Relaxed point defects in Zr4GaC2 (Cmcm)

Each is one defect in a periodic cell, named by the atoms that it adds and removes. Nearby atoms may have rearranged, and its site needn't be the most stable one. Unless it was free, the lattice is the bulk crystal's, which may come from another functional.

N in place of one C atom (C19Ga10NZr40), relaxed in PBEsol:
70
Lattice="-8.4762 -5.6315 0 16.9524 0 0 0 0 11.76" pbc="T T T"
Zr -8.473 -5.629 0.007
Zr -5.083 -5.628 0.004
Zr -1.69 -5.631 0.004
Zr 1.697 -5.631 0.004
Zr 5.09 -5.628 0.004
C -1.692 -1.529 0.712
C 1.699 -1.529 0.712
C 5.095 -1.528 0.712
N 8.48 -1.544 0.724
C 11.865 -1.528 0.712
Zr -3.388 -2.955 1.256
Zr 0.004 -2.954 1.256
Zr 3.395 -2.955 1.256
Zr 6.791 -2.942 1.252
Zr 10.168 -2.942 1.252
Ga -5.086 -4.388 2.935
Ga -1.684 -4.397 2.94
Ga 1.691 -4.397 2.94
Ga 5.094 -4.388 2.935
Ga 8.48 -4.391 2.933
Zr 1.699 -0.858 2.94
Zr 5.089 -0.857 2.942
Zr 8.48 -0.872 2.925
Zr 11.871 -0.857 2.942
Zr 15.26 -0.858 2.94
Zr -3.385 -2.955 4.626
Zr 0.004 -2.953 4.628
Zr 3.392 -2.955 4.626
Zr 6.784 -2.951 4.621
Zr 10.176 -2.951 4.621
C -1.691 -1.529 5.17
C 1.698 -1.529 5.17
C 5.088 -1.53 5.169
C 8.48 -1.523 5.155
C 11.871 -1.53 5.169
Zr -5.083 -5.628 5.881
Zr -1.69 -5.628 5.878
Zr 1.697 -5.628 5.878
Zr 5.09 -5.628 5.881
Zr 8.48 -5.626 5.88
C -3.386 -4.099 6.592
C 0.004 -4.1 6.593
C 3.393 -4.099 6.592
C 6.784 -4.095 6.59
C 10.175 -4.095 6.59
Zr -1.691 -2.675 7.136
Zr 1.698 -2.675 7.136
Zr 5.087 -2.673 7.134
Zr 8.48 -2.671 7.128
Zr 11.872 -2.673 7.134
Zr -6.785 -4.758 8.824
Zr -3.384 -4.773 8.821
Zr 0.004 -4.773 8.823
Zr 3.391 -4.773 8.821
Zr 6.792 -4.758 8.824
Ga 0.004 -1.235 8.825
Ga 3.387 -1.233 8.823
Ga 6.789 -1.246 8.828
Ga 10.171 -1.246 8.828
Ga 13.572 -1.233 8.823
Zr -1.69 -2.678 10.51
Zr 1.698 -2.678 10.51
Zr 5.083 -2.676 10.508
Zr 8.48 -2.666 10.528
Zr 11.876 -2.676 10.508
C -3.382 -4.105 11.054
C 0.004 -4.11 11.054
C 3.389 -4.106 11.054
C 6.788 -4.091 11.055
C 10.171 -4.091 11.055
